Relaxed surfaces of TeO2 (P3221)

Miller indices refer to the conventional cell with roughly a = 4.5 Å, c = 38.7 Å. A slab's termination, or an adsorbate's site, needn't be the most stable one. Unless it was free, the lattice is the bulk crystal's, which may come from another functional.

A (11-23) slab (150 O and 75 Te atoms), relaxed in r2SCAN+rVV10 with the first 132 atoms held:
225
Lattice="7.7651 0 0 3.8825 39.334 0 0 0 29.2896" pbc="T T F"
O 3.686 12.739 11.438
O 9.257 38.962 11.436
O 1.168 0.858 11.541
O 1.789 6.103 11.547
O 8.683 33.681 11.546
O 4.476 34.92 11.647
O 4.015 29.68 11.746
O 6.35 2.196 11.775
O 6.98 7.419 11.772
O 9.639 21.772 11.854
Te 3.299 27.714 11.869
O 9.648 36.259 11.876
Te 7.765 25.068 11.972
O 9.187 30.998 11.961
Te 4.631 1.443 12.149
O 7.05 23.11 12.091
O 2.46 19.106 12.172
Te 7.929 35.501 12.26
O 7.632 20.419 12.414
O 5.882 13.798 12.529
Te 2.547 17.094 12.706
O 8.48 26.872 12.744
O 3.289 15.136 12.765
Te 6.381 3.944 12.93
O 1.415 8.485 12.866
Te 6.602 30.179 12.859
Te 5.847 11.772 13.036
O 5.891 28.211 12.971
Te 9.683 37.995 13.036
O 6.597 9.824 13.097
Te 7.601 14.382 13.145
O 6.847 16.336 13.086
O 9.06 24.187 13.077
Te 9.101 32.712 13.141
Te 8.349 22.228 13.192
O 4.668 3.185 13.313
O 4.249 17.65 13.325
Te 5.046 19.575 13.294
O 6.47 25.526 13.309
Te 1.384 6.451 13.365
O 2.39 11.017 13.413
O 7.962 37.24 13.414
O 2.094 4.5 13.544
Te 3.134 9.068 13.472
O 7.399 31.981 13.537
O 7.568 12.356 13.647
O 5.375 38.579 13.645
O 5.051 0.475 13.749
O 5.671 5.72 13.756
O 4.801 33.298 13.755
O 8.358 34.536 13.856
O 2.467 1.813 13.984
O 3.097 7.036 13.981
O 7.898 29.296 13.955
O 5.757 21.389 14.063
Te 7.181 27.331 14.077
O 5.766 35.875 14.085
Te 3.883 24.685 14.18
O 5.305 30.614 14.169
O 3.167 22.727 14.3
Te 0.748 1.06 14.357
O 6.343 18.723 14.381
Te 4.047 35.118 14.469
O 3.75 20.036 14.623
O 1.999 13.415 14.738
Te 6.43 16.711 14.915
O 7.172 14.753 14.973
O 4.598 26.489 14.953
Te 2.499 3.56 15.138
O 5.298 8.102 15.075
Te 10.485 29.795 15.068
Te 1.965 11.389 15.245
O 9.774 27.828 15.18
Te 5.8 37.612 15.245
O 2.714 9.441 15.305
O 2.965 15.952 15.295
O 5.178 23.804 15.285
Te 5.218 32.329 15.35
Te 3.718 13.998 15.354
Te 4.467 21.845 15.4
O 0.785 2.802 15.521
O 8.131 17.266 15.534
Te 8.928 19.191 15.503
O 2.587 25.143 15.517
Te 5.267 6.068 15.573
O 6.273 10.634 15.621
O 4.079 36.856 15.623
Te 7.017 8.685 15.681
O 3.516 31.597 15.746
O 5.976 4.117 15.753
O 3.686 11.973 15.855
O 9.257 38.196 15.854
O 1.168 0.091 15.958
O 1.789 5.337 15.964
O 8.683 32.915 15.963
O 4.476 34.153 16.064
O 6.35 1.43 16.192
O 6.98 6.653 16.19
O 4.015 28.913 16.163
O 9.639 21.006 16.271
Te 3.299 26.948 16.286
O 9.648 35.492 16.293
Te 7.765 24.302 16.389
O 9.187 30.231 16.378
O 7.05 22.344 16.509
Te 4.631 0.677 16.566
O 2.46 18.339 16.59
Te 7.929 34.735 16.677
O 7.632 19.653 16.832
O 5.882 13.031 16.946
Te 2.547 16.327 17.123
O 3.289 14.369 17.182
O 8.48 26.105 17.161
Te 6.381 3.177 17.347
O 1.415 7.719 17.283
Te 6.602 29.412 17.276
O 5.891 27.445 17.388
O 6.597 9.058 17.514
Te 5.847 11.006 17.453
O 6.847 15.569 17.504
O 9.06 23.42 17.494
Te 9.683 37.228 17.453
Te 7.601 13.615 17.563
Te 8.349 21.462 17.609
Te 9.101 31.946 17.558
O 4.668 2.419 17.73
O 4.249 16.883 17.742
Te 5.046 18.808 17.712
O 6.47 24.76 17.726
Te 1.384 5.685 17.782
O 2.39 10.251 17.83
O 7.962 36.473 17.831
O 1.677 6.959 6.953
O 1.37 9.332 8.586
Te 1.381 7.194 8.692
Te 5.275 20.49 8.924
O 2.468 11.792 9.016
O 2.083 5.18 9.088
O 6.455 6.55 9.113
Te 3.159 9.749 9.053
O 5.245 39.313 9.198
O 3.16 7.769 9.408
O 5.76 22.326 9.428
O 4.888 33.972 9.379
O 2.507 2.503 9.633
O 5.799 36.584 9.627
Te 3.846 25.537 9.706
O 3.183 23.568 9.808
O 6.513 19.593 9.862
Te 0.75 1.955 9.974
Te 4.093 35.945 9.99
O 3.834 20.85 10.146
O 1.915 14.165 10.397
O 5.431 8.912 10.479
O 4.54 27.294 10.454
Te 5.52 6.793 10.64
Te 2.52 4.413 10.705
O 5.241 24.67 10.7
Te 10.438 30.494 10.659
Te 2.006 12.057 10.809
O 9.761 28.599 10.757
Te 5.745 38.476 10.779
O 2.84 10.171 10.92
Te 3.642 14.705 10.941
O 2.873 16.77 10.877
Te 4.516 22.744 10.887
O 10.309 25.917 11.029
Te 9.018 20.073 11.138
Te 5.165 33.232 11.076
O 0.835 3.547 11.185
O 6.332 11.41 11.227
O 3.563 32.294 11.217
O 4.07 37.551 11.189
O 5.996 4.792 11.334
Te 7.078 9.433 11.293
Te 3.084 8.377 17.941
O 1.994 3.626 17.989
O 7.421 31.242 17.971
O 5.494 37.829 18.005
O 7.55 11.543 18.082
O 4.923 32.508 18.147
O 9.016 39.071 18.163
O 2.642 0.95 18.343
O 7.908 28.526 18.328
O 8.412 33.802 18.258
O 5.833 35.134 18.329
O 3.073 6.126 18.44
O 5.768 20.648 18.513
Te 7.189 26.556 18.523
O 5.318 29.854 18.574
Te 0.87 0.192 18.819
O 6.343 17.965 18.79
O 3.106 21.912 18.848
Te 3.86 23.9 18.827
Te 4.185 34.25 18.872
O 1.909 12.591 19.002
O 3.751 19.266 19.034
Te 2.717 2.602 19.341
Te 6.431 16.006 19.325
O 7.131 13.961 19.368
O 2.494 15.103 19.497
O 4.607 25.725 19.552
Te 5.917 36.737 19.567
O 2.656 8.65 19.742
Te 1.936 10.703 19.665
O 9.669 26.97 19.709
Te 3.514 13.398 19.751
Te 10.262 29.096 19.79
Te 5.296 31.479 19.797
Te 4.454 21.007 19.852
O 5.144 22.958 19.879
O 4.179 36.115 19.924
O 1.043 1.972 19.968
O 8.086 16.543 20.017
O 2.586 24.341 20.147
O 3.639 11.261 20.219
O 3.571 30.973 20.208
O 5.237 38.61 20.369
O 4.763 33.464 20.461
Te 3.246 26.232 20.824
O 3.907 28.13 20.754
O 9.087 29.52 21.061
Te 1.587 15.379 21.241
O 2.953 13.663 21.512
O 2.601 16.717 21.839

A (01-13) slab (90 O and 45 Te atoms), relaxed in r2SCAN+rVV10 with the first 75 atoms held:
135
Lattice="4.4832 0 0 -2.2416 40.4673 0 0 0 29.4678" pbc="T T F"
O 2.618 21.282 11.433
O -0.74 29.397 11.431
Te 3.011 23.334 11.604
O -0.997 18.673 11.691
O 2.716 16.04 11.87
O 3.508 13.395 12.06
O 2.503 1.253 12.27
O 2.722 10.749 12.25
O 3.5 8.096 12.439
Te -0.242 37.085 12.478
O -0.634 39.129 12.64
O 2.629 5.488 12.702
O 0.607 31.066 12.685
O 1.5 37.858 12.684
Te 1.107 26.426 12.897
Te 1.107 39.902 12.852
O 0.388 20.373 13.048
O -0.634 27.2 13.109
O 1.5 28.47 13.066
O 0.607 35.262 13.064
O 1.258 17.765 13.31
Te -0.242 29.243 13.272
O 0.48 15.111 13.5
O 0.261 24.608 13.48
O 1.266 12.466 13.689
O 0.475 9.82 13.88
Te 0.769 2.527 14.146
O 1.244 7.188 14.059
O 0.377 4.578 14.316
O -0.74 36.931 14.319
O 2.506 3.3 14.362
Te 0.028 18.791 14.355
Te 2.114 5.352 14.52
Te 1.715 16.137 14.548
Te 2.341 32.344 14.566
O 1.609 0.707 14.727
Te 0.027 13.489 14.734
O 1.609 26.271 14.741
O -1.632 34.359 14.702
O 0.61 33.086 14.766
Te 1.715 10.841 14.92
Te 2.114 21.627 14.948
Te 0.1 35.102 14.901
Te 0.028 8.187 15.113
O 2.506 23.678 15.106
O 1.502 30.515 15.149
O 0.377 22.4 15.151
Te 0.769 24.451 15.322
O 1.244 19.79 15.409
O 0.475 17.158 15.588
O 1.266 14.513 15.779
O 0.261 2.37 15.988
O 0.48 11.867 15.968
O 1.258 9.213 16.158
Te 1.999 38.203 16.196
O 0.388 6.605 16.42
O -1.635 32.184 16.403
O -0.741 38.975 16.402
O 1.607 40.246 16.358
Te 1.107 0.552 16.571
Te -1.134 27.544 16.615
O 2.629 21.491 16.766
O 1.607 28.317 16.828
O -0.741 29.588 16.784
O -1.635 36.379 16.783
O -0.983 18.883 17.029
Te 1.999 30.36 16.99
O 2.722 16.229 17.218
O 2.503 25.725 17.198
O 3.508 13.583 17.407
O 2.716 10.938 17.598
O 3.486 8.305 17.777
Te 3.011 3.645 17.864
O 2.618 5.696 18.035
O 1.502 38.048 18.037
Te 2.649 29.864 7.07
O 1.09 30.752 7.116
O 1.984 28.079 7.615
O 0.153 4.064 8.488
O -1.311 29.84 8.931
Te -0.835 25.238 9.204
O 1.898 25.996 9.311
O -0.429 27.246 9.431
Te 2.321 28.06 9.546
O 3.539 16.753 9.63
O 2.681 23.439 9.733
O 2.634 14.071 9.771
O 3.582 11.43 9.975
O 2.593 8.809 10.172
Te 0.04 4.004 10.255
O 3.549 6.173 10.269
Te 2.907 1.326 10.39
O 0.253 1.954 10.468
O 2.651 3.327 10.5
Te -0.552 14.913 10.792
Te 2.31 17.567 10.8
Te -0.003 31.232 10.869
Te 2.295 12.263 11.021
O 1.537 39.993 11.013
O -0.464 25.07 11.059
O -1.502 32.194 11.054
Te 3.917 9.602 11.196
Te 2.295 6.937 11.325
Te -0.069 20.604 11.259
O 0.295 22.535 11.449
O 0.295 4.444 18.019
Te 2.295 20.041 18.143
Te -0.069 6.374 18.209
Te -0.566 17.377 18.272
O 4.019 1.908 18.409
Te 2.295 14.715 18.447
O 0.74 35.252 18.414
O -0.704 27.453 18.454
Te 2.238 36.213 18.598
Te 2.31 9.412 18.667
Te -0.552 12.065 18.676
O 2.651 23.652 18.968
O 0.253 25.024 19
Te 2.907 25.653 19.077
O -0.934 20.805 19.199
Te 0.04 22.974 19.213
O 2.593 18.169 19.296
O 3.582 15.548 19.493
O 2.681 3.539 19.735
O 2.634 12.907 19.696
O 3.539 10.225 19.838
Te 0.079 39.386 19.922
O 1.812 40.199 20.037
O 1.898 0.982 20.157
Te 3.648 1.74 20.264
O 0.931 37.605 20.536
O 0.153 22.914 20.98
O -0.258 39.367 21.853
O -1.151 36.694 22.351
Te 0.407 37.582 22.398

A (11-22) slab (150 O and 75 Te atoms), relaxed in r2SCAN+rVV10 with the first 126 atoms held:
225
Lattice="7.7651 0 0 0 39.0133 0 0 0 28.9447" pbc="T T F"
O 5.976 5.216 11.441
O 2.46 19.463 11.472
Te 6.602 30.557 11.531
O 1.789 6.446 11.583
O 7.632 20.788 11.639
O 0.715 27.249 11.603
O 6.98 7.773 11.734
Te 1.335 33.103 11.668
O 0.197 37.638 11.685
O 5.891 28.599 11.754
O 5.375 38.988 11.839
O 1.168 1.209 11.874
O 6.35 2.558 12.032
O 5.882 14.184 12.128
Te 2.547 17.485 12.118
O 1.295 24.587 12.087
O 7.399 32.394 12.105
O 6.47 25.937 12.243
O 4.801 33.722 12.248
O 3.289 15.533 12.288
Te 0.584 22.638 12.313
O 0.593 34.964 12.279
Te 4.631 1.827 12.448
O 5.766 36.314 12.432
O 6.847 16.749 12.541
Te 5.046 19.995 12.565
Te 5.847 12.19 12.749
Te 7.601 14.802 12.711
O 4.249 18.075 12.705
O 0.133 29.738 12.674
O 1.415 8.899 12.766
O 5.305 31.066 12.814
O 6.597 10.249 12.92
Te 7.181 27.783 12.908
Te 4.047 35.58 12.858
Te 6.381 4.368 13.086
O 2.39 11.458 13.168
O 5.757 21.85 13.229
Te 3.883 25.147 13.16
Te 3.134 9.515 13.337
O 7.568 12.808 13.326
Te 1.384 6.896 13.379
O 3.167 23.199 13.391
O 4.668 3.633 13.511
Te 5.8 38.113 13.491
O 2.094 4.959 13.668
O 6.343 19.206 13.698
O 5.671 6.188 13.81
O 4.598 26.991 13.83
Te 2.719 30.299 13.757
O 3.75 20.531 13.866
Te 5.218 32.845 13.895
O 4.079 37.381 13.912
O 3.097 7.515 13.961
O 2.008 28.342 13.98
O 5.051 0.951 14.101
O 1.492 38.731 14.066
O 2.467 2.3 14.259
Te 6.43 17.227 14.345
O 5.178 24.33 14.313
O 3.516 32.137 14.332
O 1.999 13.926 14.355
O 7.172 15.275 14.514
Te 4.467 22.381 14.539
O 2.587 25.68 14.47
O 0.918 33.465 14.475
O 4.476 34.707 14.506
Te 0.748 1.57 14.675
O 1.883 36.057 14.658
O 2.965 16.492 14.768
Te 1.163 19.737 14.792
Te 3.718 14.544 14.937
O 0.366 17.817 14.932
O 4.015 29.481 14.901
O 5.298 8.641 14.992
Te 1.965 11.933 14.976
O 1.422 30.809 15.041
O 2.714 9.991 15.147
Te 3.299 27.526 15.135
Te 0.164 35.322 15.084
Te 2.499 4.111 15.313
O 6.273 11.2 15.394
Te 0 24.89 15.387
O 1.874 21.592 15.456
Te 5.267 6.639 15.605
Te 7.017 9.258 15.564
O 3.686 12.55 15.552
O 7.05 22.941 15.618
O 0.785 3.375 15.738
Te 1.918 37.856 15.718
O 5.976 4.701 15.895
O 2.46 18.948 15.925
O 1.789 5.931 16.037
Te 6.602 30.042 15.984
O 7.632 20.273 16.092
O 0.715 26.734 16.056
Te 1.335 32.588 16.122
O 0.197 37.123 16.138
O 6.98 7.258 16.187
O 5.891 28.084 16.207
O 1.168 0.694 16.328
O 5.375 38.473 16.293
O 6.35 2.043 16.486
O 1.295 24.072 16.54
O 5.882 13.669 16.582
Te 2.547 16.969 16.572
O 7.399 31.879 16.559
O 3.289 15.018 16.741
O 6.47 25.422 16.696
O 4.801 33.207 16.701
O 0.593 34.449 16.732
Te 0.584 22.123 16.766
Te 4.631 1.312 16.901
O 5.766 35.799 16.885
O 6.847 16.234 16.994
Te 5.046 19.479 17.019
O 0.133 29.223 17.128
O 1.415 8.384 17.219
Te 5.847 11.675 17.202
Te 7.601 14.286 17.164
O 4.249 17.559 17.159
O 5.305 30.551 17.267
Te 4.047 35.065 17.311
O 6.597 9.734 17.373
Te 7.181 27.268 17.361
Te 6.381 3.853 17.54
O 1.654 7.074 6.963
O 1.392 9.534 8.486
Te 1.387 7.388 8.692
O 2.544 12.002 8.772
Te 3.194 9.949 8.897
O 6.498 6.791 9.114
O 2.088 5.4 9.178
O 3.184 7.996 9.351
O 1.414 0.214 9.584
O 2.519 2.756 9.877
O 1.972 14.423 9.985
O 0.986 33.841 10.004
Te 0.767 2.194 10.241
O 1.911 36.523 10.221
O 5.461 9.217 10.337
O 2.876 17.071 10.316
Te 1.244 20.366 10.404
Te 2.071 12.349 10.546
Te 3.687 15.003 10.503
Te 5.532 7.103 10.612
Te 0.192 35.911 10.644
O 2.902 10.479 10.75
Te 2.516 4.704 10.833
O 1.86 22.127 10.833
O 6.352 11.737 10.97
Te 0.007 25.431 10.971
Te 7.1 9.761 11.146
O 7.088 23.447 11.139
O 3.746 13.098 11.167
Te 1.894 38.459 11.212
O 0.827 3.875 11.352
O 2.273 10.926 17.538
O 5.744 21.326 17.714
Te 3.887 24.6 17.747
Te 1.415 6.512 17.791
Te 3.107 9.123 17.792
O 7.547 12.248 17.81
O 3.153 22.666 17.898
Te 5.863 37.575 17.902
O 4.668 3.191 18.045
O 2.02 4.412 18.183
O 6.318 18.675 18.153
O 3.712 20.016 18.273
Te 2.748 29.677 18.291
O 3.147 6.962 18.359
O 4.634 26.446 18.409
Te 5.248 32.317 18.355
O 4.15 36.918 18.396
O 1.664 38.218 18.435
O 5.17 0.495 18.531
O 2.06 27.778 18.499
O 2.626 1.715 18.626
O 1.907 13.398 18.67
Te 6.323 16.685 18.813
O 3.591 31.621 18.847
O 7.1 14.717 18.944
O 5.173 23.755 18.861
O 1.079 32.908 18.912
O 4.545 34.234 18.938
O 2.001 35.555 18.925
O 2.602 25.152 19.048
Te 0.874 0.926 19.135
Te 4.433 21.792 19.054
O 2.802 15.954 19.186
Te 3.611 14.103 19.302
Te 1.885 11.509 19.36
Te 1.051 19.133 19.418
O 4.051 28.923 19.43
O 1.463 30.262 19.533
Te 0.353 34.693 19.531
Te 2.657 3.403 19.575
O 2.624 9.467 19.56
O 0.198 17.262 19.56
Te 3.345 26.965 19.736
O 3.638 11.998 19.812
O 1.832 21.091 20.002
O 0.952 2.796 20.143
Te 7.715 24.365 20.137
Te 2.087 37.226 20.066
O 6.969 22.385 20.317
O 2.414 18.437 20.486
O 0.345 36.635 20.45
Te 1.464 31.976 20.618
O 1.396 0.141 20.742
O 7.592 19.745 20.741
O 0.71 26.239 20.734
Te 6.398 29.625 20.813
O 5.779 27.505 20.89
O 3.251 14.375 21.111
Te 2.898 16.517 21.099
O 4.657 16.903 21.137
O 7.5 31.521 21.072
O 1.256 23.513 21.238
O 0.947 34.021 21.162
Te 0.582 21.561 21.349
O 6.46 24.901 21.443
O 0.051 28.706 21.811
Te 7.149 26.818 22.004
O 5.259 30.146 22.079

A (11-22) slab (150 O and 75 Te atoms), relaxed in r2SCAN+rVV10 with the first 126 atoms held:
225
Lattice="7.7651 0 0 0 39.0133 0 0 0 28.9447" pbc="T T F"
O 5.976 5.216 11.441
O 2.46 19.463 11.472
Te 6.602 30.557 11.531
O 1.789 6.446 11.583
O 7.632 20.788 11.639
O 0.715 27.249 11.603
O 6.98 7.773 11.734
Te 1.335 33.103 11.668
O 0.197 37.638 11.685
O 5.891 28.599 11.754
O 5.375 38.988 11.839
O 1.168 1.209 11.874
O 6.35 2.558 12.032
O 5.882 14.184 12.128
Te 2.547 17.485 12.118
O 1.295 24.587 12.087
O 7.399 32.394 12.105
O 6.47 25.937 12.243
O 4.801 33.722 12.248
O 3.289 15.533 12.288
Te 0.584 22.638 12.313
O 0.593 34.964 12.279
Te 4.631 1.827 12.448
O 5.766 36.314 12.432
O 6.847 16.749 12.541
Te 5.046 19.995 12.565
Te 5.847 12.19 12.749
Te 7.601 14.802 12.711
O 4.249 18.075 12.705
O 0.133 29.738 12.674
O 1.415 8.899 12.766
O 5.305 31.066 12.814
O 6.597 10.249 12.92
Te 7.181 27.783 12.908
Te 4.047 35.58 12.858
Te 6.381 4.368 13.086
O 2.39 11.458 13.168
O 5.757 21.85 13.229
Te 3.883 25.147 13.16
Te 3.134 9.515 13.337
O 7.568 12.808 13.326
Te 1.384 6.896 13.379
O 3.167 23.199 13.391
O 4.668 3.633 13.511
Te 5.8 38.113 13.491
O 2.094 4.959 13.668
O 6.343 19.206 13.698
O 5.671 6.188 13.81
O 4.598 26.991 13.83
Te 2.719 30.299 13.757
O 3.75 20.531 13.866
Te 5.218 32.845 13.895
O 4.079 37.381 13.912
O 3.097 7.515 13.961
O 2.008 28.342 13.98
O 5.051 0.951 14.101
O 1.492 38.731 14.066
O 2.467 2.3 14.259
Te 6.43 17.227 14.345
O 5.178 24.33 14.313
O 3.516 32.137 14.332
O 1.999 13.926 14.355
O 7.172 15.275 14.514
Te 4.467 22.381 14.539
O 2.587 25.68 14.47
O 0.918 33.465 14.475
O 4.476 34.707 14.506
Te 0.748 1.57 14.675
O 1.883 36.057 14.658
O 2.965 16.492 14.768
Te 1.163 19.737 14.792
Te 3.718 14.544 14.937
O 0.366 17.817 14.932
O 4.015 29.481 14.901
O 5.298 8.641 14.992
Te 1.965 11.933 14.976
O 1.422 30.809 15.041
O 2.714 9.991 15.147
Te 3.299 27.526 15.135
Te 0.164 35.322 15.084
Te 2.499 4.111 15.313
O 6.273 11.2 15.394
Te 0 24.89 15.387
O 1.874 21.592 15.456
Te 5.267 6.639 15.605
Te 7.017 9.258 15.564
O 3.686 12.55 15.552
O 7.05 22.941 15.618
O 0.785 3.375 15.738
Te 1.918 37.856 15.718
O 5.976 4.701 15.895
O 2.46 18.948 15.925
O 1.789 5.931 16.037
Te 6.602 30.042 15.984
O 7.632 20.273 16.092
O 0.715 26.734 16.056
Te 1.335 32.588 16.122
O 0.197 37.123 16.138
O 6.98 7.258 16.187
O 5.891 28.084 16.207
O 1.168 0.694 16.328
O 5.375 38.473 16.293
O 6.35 2.043 16.486
O 1.295 24.072 16.54
O 5.882 13.669 16.582
Te 2.547 16.969 16.572
O 7.399 31.879 16.559
O 3.289 15.018 16.741
O 6.47 25.422 16.696
O 4.801 33.207 16.701
O 0.593 34.449 16.732
Te 0.584 22.123 16.766
Te 4.631 1.312 16.901
O 5.766 35.799 16.885
O 6.847 16.234 16.994
Te 5.046 19.479 17.019
O 0.133 29.223 17.128
O 1.415 8.384 17.219
Te 5.847 11.675 17.202
Te 7.601 14.286 17.164
O 4.249 17.559 17.159
O 5.305 30.551 17.267
Te 4.047 35.065 17.311
O 6.597 9.734 17.373
Te 7.181 27.268 17.361
Te 6.381 3.853 17.54
O 1.583 7.07 6.982
O 1.361 9.529 8.518
Te 1.364 7.375 8.719
O 2.532 11.994 8.774
Te 3.17 9.942 8.898
O 6.575 6.78 9.113
O 2.052 5.4 9.179
O 3.169 7.985 9.348
O 1.407 0.222 9.585
O 2.502 2.766 9.868
O 1.972 14.417 9.988
O 0.976 33.876 10.01
Te 0.755 2.18 10.244
O 1.908 36.532 10.216
O 5.481 9.206 10.313
O 2.876 17.065 10.316
Te 1.242 20.364 10.399
Te 3.687 15.006 10.503
Te 5.564 7.095 10.591
Te 2.074 12.349 10.552
Te 0.191 35.896 10.638
Te 2.501 4.693 10.83
O 2.91 10.476 10.752
O 1.858 22.126 10.836
O 6.35 11.734 10.968
Te 0.008 25.43 10.971
Te 7.104 9.767 11.145
O 7.087 23.449 11.14
O 3.749 13.096 11.167
Te 1.89 38.448 11.209
O 0.821 3.871 11.359
O 2.272 10.927 17.538
O 5.744 21.324 17.716
Te 3.882 24.601 17.748
Te 1.414 6.509 17.791
Te 3.106 9.119 17.794
O 7.547 12.249 17.81
O 3.151 22.664 17.901
Te 5.862 37.577 17.902
O 4.666 3.182 18.044
O 2.031 4.418 18.182
O 6.319 18.673 18.154
O 3.713 20.013 18.274
Te 2.748 29.681 18.291
O 3.145 6.969 18.362
O 4.632 26.444 18.41
Te 5.248 32.319 18.353
O 4.149 36.916 18.396
O 1.66 38.218 18.437
O 5.169 0.492 18.532
O 2.058 27.779 18.501
O 2.625 1.714 18.62
O 1.902 13.4 18.672
Te 6.322 16.686 18.811
O 3.591 31.619 18.85
O 7.097 14.717 18.944
O 5.17 23.754 18.862
O 1.074 32.907 18.915
O 4.545 34.232 18.939
O 2.001 35.553 18.929
O 2.598 25.151 19.049
Te 0.873 0.93 19.136
Te 4.433 21.793 19.055
O 2.803 15.954 19.185
Te 3.609 14.098 19.299
Te 1.88 11.506 19.358
Te 1.046 19.134 19.42
O 4.051 28.923 19.431
O 1.462 30.261 19.535
Te 0.351 34.697 19.532
Te 2.67 3.4 19.569
O 2.62 9.471 19.561
O 0.196 17.26 19.561
Te 3.342 26.967 19.735
O 3.632 12.001 19.814
O 1.821 21.089 20.007
O 0.964 2.799 20.143
Te 7.699 24.362 20.136
Te 2.088 37.23 20.067
O 6.955 22.382 20.316
O 2.407 18.436 20.491
O 0.347 36.633 20.456
Te 1.462 31.98 20.618
O 1.397 0.143 20.743
O 7.581 19.741 20.74
O 0.695 26.235 20.737
Te 6.401 29.628 20.818
O 5.77 27.509 20.893
O 3.255 14.38 21.109
Te 2.899 16.517 21.093
O 4.658 16.91 21.131
O 7.499 31.511 21.077
O 1.238 23.511 21.241
O 0.936 34.016 21.164
Te 0.568 21.56 21.351
O 6.442 24.9 21.44
O 0.041 28.704 21.824
Te 7.135 26.813 22.005
O 5.251 30.154 22.076
